Relaxed structures from a DFT study of interstitial H near the interface of Si3N4 on Si(001)

They can include metastable forms and reference structures, such as a clean host or a free molecule. Learned potentials proposed many of the starting structures, and made any amorphous part.

A periodic cell (H19N72Si163, charge -1), relaxed in HSE06:
254
Lattice="11.5491 0 0 0 11.5491 0 0.5542 0.4135 28.1478" pbc="T T T"
N 6.868 3.527 0.036
Si 6.564 8.939 0.02
N 11.414 5.003 0.098
N 6.561 10.626 0.124
H 0.08 5.983 0.227
N 4.044 3.944 0.46
N 4.161 0.229 0.57
Si 9.714 0.45 0.795
Si 9.93 4.543 0.973
Si 9.722 8.469 0.954
Si 2.488 3.464 1.132
Si 5.642 3.801 1.209
Si 2.553 11.524 1.228
Si 2.829 7.725 1.344
Si 5.648 11.407 1.404
Si 5.222 7.834 1.55
Si 9.969 2.361 2.215
Si 2.134 5.661 2.343
Si 9.781 6.385 2.364
Si 5.893 5.807 2.508
Si 9.639 10.201 2.478
Si 5.993 1.915 2.571
Si 2.178 9.645 2.579
Si 2.274 1.81 2.697
Si 5.723 9.678 2.929
Si 8.039 2.162 3.722
Si 0.193 6.056 3.697
Si 0.207 2.15 3.784
Si 7.885 6.051 3.767
Si 0.109 9.885 3.764
Si 3.974 5.775 3.886
Si 7.833 9.85 3.95
Si 4.151 1.934 4.053
Si 3.85 9.741 4.224
Si 0.19 4.112 5.108
Si 7.937 4.081 5.115
Si 0.178 7.928 5.139
Si 0.173 0.226 5.191
Si 7.902 0.272 5.224
Si 7.862 7.888 5.239
Si 4.055 3.932 5.301
Si 3.959 7.703 5.316
Si 4.013 0.129 5.496
Si 9.836 4.063 6.516
Si 9.819 0.185 6.599
Si 2.071 4.037 6.563
Si 6.029 4.037 6.561
Si 5.94 7.844 6.599
Si 2.031 7.851 6.614
Si 9.82 7.864 6.551
Si 2.02 0.208 6.689
Si 6.022 0.192 6.685
Si 9.823 2.156 7.915
Si 9.823 5.955 7.936
Si 2.047 2.159 7.987
Si 5.988 2.153 7.981
Si 2.064 5.938 7.963
Si 5.978 5.938 7.961
Si 2.077 9.773 7.976
Si 5.982 9.762 7.975
Si 9.817 9.775 7.95
Si 4.017 2.161 9.295
Si 7.922 2.158 9.316
Si 11.721 5.94 9.341
Si 4.02 5.964 9.29
Si 7.899 5.957 9.314
Si 7.897 9.749 9.34
Si 4.029 9.781 9.308
Si 11.695 2.158 9.351
Si 11.726 9.753 9.354
Si 4.026 0.193 10.598
Si 7.905 0.193 10.605
Si 11.727 0.184 10.63
Si 4.011 4.075 10.684
Si 7.895 4.072 10.714
Si 11.727 4.068 10.745
Si 7.887 7.831 10.74
Si 4.027 7.856 10.704
Si 11.737 7.827 10.751
Si 5.962 0.232 11.922
Si 2.114 0.215 11.964
Si 5.931 4.086 12.043
Si 9.811 11.684 11.974
Si 2.123 4.087 12.1
Si 9.809 4.08 12.095
Si 2.129 7.842 12.127
Si 5.936 7.842 12.102
Si 9.807 7.799 12.115
Si 5.899 2.129 13.32
Si 9.826 2.071 13.278
Si 2.083 9.867 13.338
Si 5.994 9.885 13.282
Si 2.158 2.114 13.362
Si 9.811 9.774 13.366
Si 5.902 5.92 13.549
Si 2.15 5.94 13.602
Si 9.816 5.928 13.595
Si 7.872 2.016 14.539
Si 11.744 2.041 14.612
Si 4.062 10.04 14.572
Si 7.878 9.758 14.691
Si 11.72 9.801 14.732
Si 4.043 2.203 14.796
Si 7.824 5.846 14.919
Si 11.771 5.937 14.99
Si 4.052 5.935 15.096
Si 4.138 8.224 15.954
Si 7.886 11.733 15.959
Si 11.659 11.749 16.045
Si 4.008 0.29 16.132
Si 7.885 3.736 16.082
Si 11.748 3.811 16.117
Si 7.787 7.872 16.137
Si 11.858 7.991 16.25
Si 4.018 3.846 16.554
H 9.614 9.786 17.144
Si 9.724 0.665 17.344
Si 9.815 3.148 17.29
Si 9.75 8.295 17.31
Si 1.996 0.28 17.44
Si 2.393 8.694 17.389
Si 6.033 11.708 17.382
Si 5.916 8.534 17.453
Si 6.178 3.223 17.648
Si 1.873 3.357 17.744
N 6.091 10.135 18.16
N 2.155 10.237 18.221
N 6.272 1.558 18.456
N 1.763 1.747 18.455
N 2.782 7.428 18.524
N 5.655 7.374 18.717
H 6.382 6.671 18.792
N 9.791 4.016 18.855
H 11.607 7.198 18.867
H 6.826 10.094 18.876
H 0.461 11.614 18.866
N 6.651 4.333 18.953
N 1.339 4.547 18.955
N 4.019 5.109 19.441
Si 4.18 6.841 19.396
Si 1.366 7.383 19.526
N 11.087 9.782 19.498
Si 9.931 11.105 19.496
Si 9.782 8.655 19.628
Si 8.231 4.059 19.674
Si 11.331 4.212 19.738
Si 1.203 10.234 19.735
Si 0.691 1.229 19.954
N 8.698 10.012 20.117
Si 6.414 1.694 20.215
Si 5.366 4.304 20.194
Si 2.46 4.938 20.263
N 10.575 0.763 20.456
N 1.672 8.792 20.497
N 7.819 2.62 20.619
N 0.426 2.838 20.577
N 5.111 2.709 20.712
N 1.748 6.384 20.814
H 9.973 1.46 20.872
H 3.982 10.229 20.916
N 1.619 11.533 20.851
N 9.267 7.716 21.01
N 8.398 5.031 21.098
H 6.087 8.626 21.12
N 4.163 7.194 21.172
N 10.963 5.028 21.258
N 6.003 0.566 21.51
Si 2.587 7.786 21.497
H 6.525 5.785 21.605
Si 8.33 9.179 21.606
N 5.775 5.112 21.666
Si 9.613 6.116 21.69
N 3.08 4.397 21.805
N 6.608 9.206 21.774
N 3.999 10.405 21.92
Si 11.251 3.427 21.989
Si 8.302 3.574 21.997
Si 4.898 1.794 22.162
Si 4.276 5.725 22.194
Si 2.656 11.488 22.235
Si 5.705 10.579 22.3
N 3.197 1.583 22.385
N 9.779 2.757 22.387
H 11.586 8.727 22.429
Si 2.514 3.111 22.813
H 11.021 11.569 22.8
N 11.313 7.962 23.034
N 2.42 8.106 23.098
N 0.828 3.029 23.18
N 8.966 9.524 23.233
N 9.307 6.397 23.429
N 8.003 3.797 23.713
N 5.457 2.034 23.822
Si 9.826 8.073 23.816
N 2.109 10.858 23.826
N 10.892 11.519 23.812
N 8.231 0.937 23.876
Si 9.115 2.406 23.909
N 4.224 5.954 23.909
Si 1.12 7.44 23.909
N 6.062 10.825 24.014
N 1.377 5.801 24.084
Si 9.234 11.067 24.176
H 4.423 7.93 24.259
Si 2.669 9.268 24.305
N 3.079 3.529 24.365
Si 6.596 0.88 24.451
H 0.605 5.281 24.482
Si 8.404 5.312 24.479
Si 2.836 5.203 24.734
N 4.296 8.831 24.708
Si 12.003 2.752 24.811
Si 0.8 11.544 24.768
N 7.052 6.281 24.892
Si 5.495 5.637 25.007
N 10.298 2.518 25.064
Si 4.464 2.79 25.056
N 1.406 8.443 25.308
Si 5.561 9.771 25.287
N 1.293 1.491 25.53
N 10.106 8.395 25.544
N 5.23 4.137 25.781
N 11.964 4.09 25.881
N 8.811 10.827 25.857
N 9.125 4.876 26.018
N 11.889 10.72 26.145
N 6.584 1.005 26.196
Si 10.329 3.723 26.243
Si 11.666 9.043 26.242
N 3.93 1.723 26.306
N 6.99 8.828 26.285
Si 8.828 9.216 26.345
Si 6.777 7.061 26.44
N 2.82 5.338 26.481
N 4.773 10.57 26.541
N 5.199 6.512 26.562
Si 2.311 1.714 26.928
Si 5.045 0.632 26.997
H 4.034 10.042 26.981
Si 8.008 11.927 27.031
Si 1.427 4.568 27.145
Si 4.444 5.059 27.059
H 10.294 3.25 27.631
Si 8.589 5.075 27.677
N 7.792 6.574 27.695
Si 12 11.073 27.818
N 9.036 1.318 27.904
N 2.072 3.18 27.93
N 11.606 9.25 28.016
N 2.038 11.885 27.993
H 7.758 2.973 28.126
H 8.39 7.307 28.064
H 3.001 8.323 28.064
N 8.847 8.988 28.056

A periodic cell (H19N72Si163, charge -1), relaxed in HSE06:
254
Lattice="11.5491 0 0 0 11.5491 0 0.5542 0.4135 28.1478" pbc="T T T"
N 6.872 3.532 0.039
Si 6.556 8.941 0.023
N 11.416 5.008 0.114
N 6.549 10.628 0.117
H 0.1 5.98 0.265
N 4.046 3.941 0.465
N 4.156 0.22 0.57
Si 9.708 0.45 0.8
Si 9.926 4.553 0.982
Si 9.715 8.471 0.96
Si 2.493 3.461 1.143
Si 5.646 3.802 1.214
Si 2.55 11.52 1.235
Si 2.826 7.725 1.35
Si 5.644 11.408 1.406
Si 5.219 7.834 1.556
Si 9.965 2.364 2.218
Si 2.134 5.661 2.35
Si 9.777 6.391 2.374
Si 5.892 5.808 2.514
Si 9.636 10.202 2.484
Si 5.992 1.914 2.574
Si 2.175 9.644 2.586
Si 2.273 1.807 2.705
Si 5.722 9.68 2.933
Si 8.036 2.161 3.727
Si 0.191 6.058 3.703
Si 0.204 2.151 3.787
Si 7.882 6.053 3.776
Si 0.106 9.886 3.771
Si 3.973 5.775 3.892
Si 7.832 9.852 3.958
Si 4.15 1.933 4.058
Si 3.849 9.743 4.228
Si 0.188 4.111 5.112
Si 7.935 4.081 5.121
Si 0.176 7.929 5.146
Si 0.17 0.229 5.197
Si 7.9 0.274 5.232
Si 7.86 7.89 5.247
Si 4.052 3.931 5.306
Si 3.956 7.705 5.32
Si 4.011 0.13 5.501
Si 9.835 4.062 6.521
Si 9.817 0.187 6.607
Si 2.068 4.036 6.568
Si 6.025 4.037 6.565
Si 5.935 7.845 6.603
Si 2.029 7.853 6.619
Si 9.819 7.864 6.559
Si 2.018 0.21 6.694
Si 6.019 0.194 6.691
Si 9.821 2.158 7.925
Si 9.823 5.953 7.942
Si 2.045 2.161 7.995
Si 5.983 2.155 7.988
Si 2.062 5.938 7.966
Si 5.972 5.938 7.963
Si 2.075 9.775 7.981
Si 5.976 9.764 7.979
Si 9.817 9.775 7.957
Si 4.015 2.164 9.305
Si 7.917 2.161 9.323
Si 11.722 5.939 9.348
Si 4.015 5.963 9.295
Si 7.893 5.955 9.311
Si 7.891 9.749 9.338
Si 4.025 9.785 9.315
Si 11.695 2.16 9.361
Si 11.726 9.755 9.362
Si 4.022 0.196 10.609
Si 7.897 0.192 10.604
Si 11.727 0.185 10.639
Si 4.005 4.079 10.695
Si 7.885 4.078 10.72
Si 7.881 7.829 10.732
Si 4.023 7.855 10.707
Si 11.73 4.07 10.757
Si 11.74 7.827 10.756
Si 5.96 0.236 11.929
Si 2.112 0.224 11.98
Si 9.801 11.685 11.968
Si 2.124 4.084 12.122
Si 5.924 4.089 12.056
Si 9.802 4.087 12.092
Si 2.131 7.84 12.136
Si 5.936 7.835 12.097
Si 9.8 7.798 12.104
Si 5.879 2.131 13.332
Si 9.813 2.074 13.262
Si 2.092 9.867 13.343
Si 5.997 9.875 13.273
Si 2.157 2.113 13.395
Si 9.805 9.77 13.354
Si 2.156 5.943 13.622
Si 5.891 5.926 13.563
Si 9.809 5.938 13.59
Si 7.865 2.03 14.528
Si 11.716 2.061 14.606
Si 4.079 10.028 14.575
Si 7.877 9.754 14.686
Si 11.714 9.802 14.715
Si 4.04 2.197 14.838
Si 7.822 5.849 14.922
Si 11.758 5.954 14.988
Si 4.054 5.932 15.135
Si 7.883 11.739 15.936
Si 4.13 8.233 15.979
Si 11.665 11.749 16.013
Si 4.044 0.256 16.144
Si 7.875 3.741 16.085
Si 11.714 3.84 16.102
Si 7.783 7.874 16.147
Si 11.855 8.006 16.244
H 2.123 2.001 16.468
Si 3.997 3.844 16.602
H 9.612 9.816 17.139
Si 9.722 0.697 17.291
Si 9.811 3.167 17.281
Si 9.755 8.324 17.3
Si 2.004 0.322 17.392
Si 2.372 8.726 17.406
Si 6.057 11.702 17.385
Si 5.918 8.538 17.469
Si 1.821 3.139 17.632
Si 6.173 3.229 17.64
N 6.121 10.135 18.177
N 2.107 10.272 18.261
N 6.287 1.557 18.456
N 2.788 7.444 18.531
N 1.572 1.583 18.593
N 5.66 7.386 18.746
H 6.385 6.678 18.811
N 9.822 3.983 18.881
N 6.672 4.332 18.949
N 1.359 4.444 18.924
H 11.601 7.175 18.853
H 6.866 10.093 18.88
N 4.042 5.101 19.427
Si 4.182 6.833 19.403
N 11.136 9.886 19.444
Si 9.938 11.154 19.416
Si 1.369 7.317 19.506
Si 9.835 8.712 19.61
Si 8.248 4.056 19.672
Si 11.369 4.213 19.753
Si 1.256 10.143 19.786
Si 0.759 1.329 20.117
N 8.753 10.062 20.11
Si 6.421 1.697 20.21
Si 5.388 4.303 20.182
Si 2.479 4.863 20.215
N 10.646 0.826 20.322
H 10.032 1.604 20.531
N 1.627 8.708 20.534
N 7.828 2.623 20.627
N 5.112 2.709 20.703
N 0.486 2.897 20.695
N 1.757 6.309 20.78
H 3.99 10.213 20.906
N 1.576 11.493 20.863
N 9.312 7.76 20.989
H 6.145 8.679 21.033
N 8.4 5.049 21.087
N 4.154 7.165 21.182
N 10.96 5.061 21.266
N 5.996 0.569 21.504
Si 2.567 7.698 21.513
H 6.518 5.795 21.603
Si 8.363 9.214 21.59
N 5.788 5.099 21.666
Si 9.61 6.144 21.676
N 6.637 9.229 21.734
N 3.092 4.367 21.794
N 4.002 10.397 21.908
Si 8.298 3.597 21.998
Si 4.885 1.794 22.149
Si 11.244 3.498 22.054
Si 4.278 5.689 22.192
Si 2.658 11.465 22.242
Si 5.714 10.58 22.286
N 3.173 1.571 22.364
N 9.779 2.787 22.395
H 11.6 8.715 22.445
Si 2.501 3.107 22.819
H 11.026 11.578 22.809
N 11.312 7.956 23.049
N 2.409 8.073 23.104
N 0.821 3.056 23.229
N 8.976 9.542 23.226
N 9.285 6.418 23.415
N 7.99 3.81 23.715
N 5.442 2.022 23.815
Si 9.82 8.083 23.817
N 2.106 10.84 23.823
N 10.895 11.531 23.818
N 8.228 0.945 23.87
Si 9.105 2.419 23.91
N 4.22 5.936 23.906
Si 1.109 7.424 23.932
N 6.065 10.816 24.002
N 1.366 5.785 24.106
H 4.433 7.925 24.237
Si 9.234 11.079 24.178
Si 2.667 9.245 24.303
Si 6.591 0.875 24.442
N 3.082 3.517 24.366
H 0.607 5.268 24.534
Si 8.394 5.327 24.475
Si 2.835 5.189 24.741
N 4.298 8.822 24.693
Si 11.988 2.746 24.845
Si 0.803 11.54 24.775
N 7.041 6.29 24.891
Si 5.49 5.632 25.009
N 10.28 2.52 25.077
Si 4.465 2.784 25.06
N 1.405 8.435 25.319
Si 5.559 9.767 25.28
N 1.292 1.485 25.542
N 10.1 8.399 25.545
N 5.232 4.131 25.784
N 11.948 4.081 25.916
N 8.807 10.83 25.854
N 9.119 4.895 26.013
N 11.89 10.716 26.147
N 6.578 1 26.188
Si 11.662 9.04 26.249
N 3.928 1.72 26.312
Si 10.306 3.728 26.254
N 6.984 8.831 26.283
Si 8.822 9.22 26.348
Si 6.766 7.065 26.441
N 2.818 5.325 26.486
N 4.76 10.567 26.525
N 5.191 6.508 26.562
Si 2.312 1.711 26.94
Si 5.042 0.624 26.997
H 4.03 10.034 26.974
Si 8.001 11.928 27.029
Si 4.444 5.051 27.064
Si 1.425 4.564 27.165
H 10.237 3.252 27.637
Si 8.586 5.087 27.679
N 7.782 6.581 27.696
Si 11.996 11.073 27.823
N 9.029 1.313 27.908
N 2.073 3.175 27.943
N 11.599 9.25 28.02
N 2.035 11.881 28
H 7.764 2.979 28.131
H 8.379 7.315 28.065
H 2.998 8.323 28.069
N 8.84 8.993 28.058

A periodic cell (H18N72Si163), relaxed in r2SCAN:
253
Lattice="11.5491 0 0 0 11.5491 0 0.5542 0.4135 28.1478" pbc="T T T"
N 6.863 3.531 0.024
Si 6.564 8.949 0.045
N 11.402 5.028 0.088
N 6.557 10.637 0.118
H 0.118 5.987 0.282
N 4.04 3.933 0.465
N 4.159 0.218 0.569
Si 9.715 0.457 0.798
Si 9.924 4.558 0.978
Si 9.72 8.467 0.973
Si 2.481 3.459 1.146
Si 5.644 3.798 1.213
Si 2.551 11.518 1.237
Si 2.815 7.725 1.327
Si 5.648 11.414 1.411
Si 5.212 7.832 1.545
Si 9.967 2.369 2.218
Si 2.127 5.664 2.345
Si 9.77 6.389 2.376
Si 5.887 5.807 2.509
Si 9.632 10.205 2.484
Si 5.993 1.917 2.577
Si 2.164 9.637 2.576
Si 2.268 1.804 2.705
Si 5.718 9.677 2.928
Si 8.036 2.161 3.727
Si 0.184 6.054 3.703
Si 0.2 2.146 3.79
Si 7.874 6.049 3.774
Si 0.1 9.883 3.769
Si 3.967 5.771 3.889
Si 7.826 9.848 3.955
Si 4.146 1.929 4.056
Si 3.842 9.733 4.22
Si 0.181 4.107 5.112
Si 7.929 4.078 5.12
Si 0.166 7.925 5.144
Si 0.164 0.223 5.197
Si 7.893 0.269 5.229
Si 7.852 7.886 5.244
Si 4.046 3.926 5.303
Si 3.949 7.699 5.32
Si 4.005 0.121 5.495
Si 9.827 4.058 6.521
Si 9.808 0.178 6.605
Si 2.062 4.029 6.565
Si 6.019 4.03 6.563
Si 2.021 7.846 6.615
Si 5.93 7.837 6.602
Si 9.808 7.858 6.557
Si 2.012 0.201 6.691
Si 6.012 0.184 6.687
Si 9.81 2.15 7.922
Si 9.811 5.948 7.941
Si 5.976 2.145 7.983
Si 2.038 2.151 7.989
Si 2.053 5.931 7.961
Si 5.967 5.93 7.962
Si 2.066 9.766 7.978
Si 5.971 9.754 7.977
Si 9.804 9.767 7.956
Si 7.907 2.148 9.322
Si 4.007 2.153 9.298
Si 7.884 5.947 9.318
Si 11.711 5.931 9.341
Si 4.007 5.956 9.288
Si 7.882 9.738 9.345
Si 4.018 9.773 9.309
Si 11.686 2.149 9.354
Si 11.716 9.743 9.356
Si 4.016 0.184 10.599
Si 7.887 0.181 10.609
Si 11.716 0.173 10.632
Si 3.998 4.069 10.682
Si 7.875 4.065 10.721
Si 11.715 4.061 10.746
Si 4.015 7.845 10.701
Si 7.868 7.818 10.745
Si 11.728 7.816 10.751
Si 5.946 0.219 11.931
Si 2.105 0.2 11.963
Si 9.797 11.668 11.97
Si 2.113 4.08 12.099
Si 5.909 4.083 12.051
Si 9.794 4.07 12.093
Si 2.122 7.831 12.126
Si 5.914 7.829 12.108
Si 9.796 7.782 12.11
Si 5.872 2.123 13.321
Si 9.799 2.057 13.267
Si 2.09 9.852 13.34
Si 5.967 9.868 13.29
Si 2.149 2.102 13.352
Si 9.792 9.754 13.358
Si 2.152 5.931 13.605
Si 5.876 5.913 13.567
Si 9.798 5.916 13.596
Si 7.847 2.012 14.531
Si 11.727 2.026 14.584
Si 4.049 10.018 14.608
Si 7.86 9.733 14.681
Si 11.714 9.773 14.707
Si 4.017 2.177 14.804
Si 7.807 5.852 14.925
Si 11.767 5.919 14.978
Si 4.028 5.942 15.134
Si 7.814 11.711 15.927
Si 4.168 8.229 16.024
Si 11.659 11.724 16.005
Si 7.861 3.742 16.071
Si 11.726 3.791 16.094
Si 4.036 0.28 16.166
Si 7.731 7.87 16.16
Si 11.863 7.968 16.237
Si 4.002 3.802 16.569
H 9.634 9.777 17.149
Si 9.681 0.692 17.222
Si 9.741 8.277 17.244
Si 9.797 3.167 17.268
Si 2.367 8.681 17.404
Si 1.993 11.785 17.403
Si 6.048 11.634 17.468
Si 6.176 3.202 17.642
Si 5.941 8.622 17.572
Si 1.817 3.309 17.73
N 6.147 10.146 18.265
N 2.056 10.242 18.273
N 1.624 1.64 18.486
N 6.299 1.554 18.461
N 2.771 7.44 18.567
H 6.341 6.601 18.708
N 5.678 7.371 18.772
N 9.811 3.999 18.868
N 6.656 4.339 18.938
N 1.345 4.527 18.942
H 11.569 7.201 18.933
Si 9.953 11.179 19.313
N 4.026 5.107 19.439
Si 4.193 6.841 19.415
Si 9.833 8.652 19.546
N 11.082 9.883 19.528
H 7.75 10.117 19.514
Si 1.358 7.334 19.553
Si 8.23 4.073 19.663
Si 11.338 4.248 19.752
Si 1.224 10.144 19.817
Si 0.78 1.368 20.045
N 8.669 10.065 20.016
N 10.652 0.872 20.201
Si 6.424 1.693 20.209
Si 5.38 4.308 20.183
H 10.037 1.668 20.329
Si 2.481 4.897 20.263
N 7.832 2.628 20.613
N 1.622 8.731 20.57
N 5.114 2.712 20.7
N 0.499 2.921 20.653
N 1.747 6.33 20.827
N 1.571 11.535 20.823
H 6.168 8.733 20.934
H 4.015 10.267 20.855
N 9.298 7.774 20.968
N 8.402 5.059 21.078
N 4.159 7.174 21.195
N 10.961 5.07 21.265
N 6.007 0.569 21.504
Si 2.583 7.722 21.538
H 6.512 5.814 21.59
Si 8.352 9.164 21.632
N 5.793 5.105 21.665
Si 9.608 6.146 21.68
N 6.638 9.23 21.694
N 3.097 4.373 21.813
N 3.997 10.4 21.869
Si 11.254 3.486 22.041
Si 8.303 3.597 21.988
Si 4.895 1.8 22.151
Si 4.293 5.703 22.212
Si 2.659 11.474 22.228
Si 5.708 10.581 22.276
N 3.179 1.574 22.357
N 9.788 2.783 22.378
H 11.609 8.762 22.491
Si 2.512 3.105 22.832
H 11.038 11.566 22.798
N 11.318 7.964 23.044
N 2.419 8.077 23.124
N 0.827 3.037 23.213
N 8.985 9.537 23.215
N 9.291 6.421 23.411
N 7.994 3.811 23.702
N 5.446 2.028 23.813
Si 9.837 8.075 23.837
N 2.109 10.836 23.807
N 10.903 11.516 23.808
N 8.23 0.944 23.851
Si 9.109 2.418 23.897
N 4.224 5.942 23.918
Si 1.114 7.425 23.938
N 6.067 10.811 23.988
N 1.362 5.782 24.092
H 4.443 7.917 24.237
Si 9.239 11.089 24.179
Si 2.678 9.245 24.322
Si 6.594 0.875 24.435
N 3.087 3.523 24.373
H 0.602 5.269 24.53
Si 8.392 5.325 24.476
Si 2.832 5.197 24.745
N 4.312 8.817 24.689
Si 11.989 2.741 24.837
Si 0.81 11.537 24.774
N 7.046 6.302 24.882
Si 5.499 5.636 25.018
N 10.281 2.508 25.067
Si 4.473 2.791 25.067
N 1.411 8.431 25.331
Si 5.568 9.765 25.281
N 1.299 1.484 25.53
N 10.103 8.395 25.553
N 5.245 4.134 25.79
N 8.815 10.832 25.848
N 11.95 4.08 25.901
N 9.118 4.885 26.005
N 11.894 10.713 26.147
N 6.582 1 26.179
Si 10.308 3.72 26.246
N 3.931 1.728 26.312
N 6.989 8.838 26.277
Si 11.672 9.036 26.268
Si 6.772 7.074 26.443
Si 8.823 9.222 26.355
N 2.818 5.333 26.485
N 4.753 10.577 26.511
N 5.198 6.515 26.569
Si 2.312 1.715 26.939
Si 5.042 0.629 26.997
H 4.046 10.032 26.986
Si 8.006 11.935 27.027
Si 4.446 5.058 27.071
Si 1.419 4.573 27.159
H 10.257 3.253 27.629
Si 8.588 5.082 27.678
N 7.798 6.583 27.685
Si 12.002 11.077 27.826
N 9.041 1.324 27.892
N 2.06 3.179 27.936
H 2.989 8.322 28.043
N 11.607 9.247 28.031
N 2.042 11.881 27.992
H 7.755 2.976 28.118
H 8.388 7.311 28.075
N 8.847 9.002 28.063
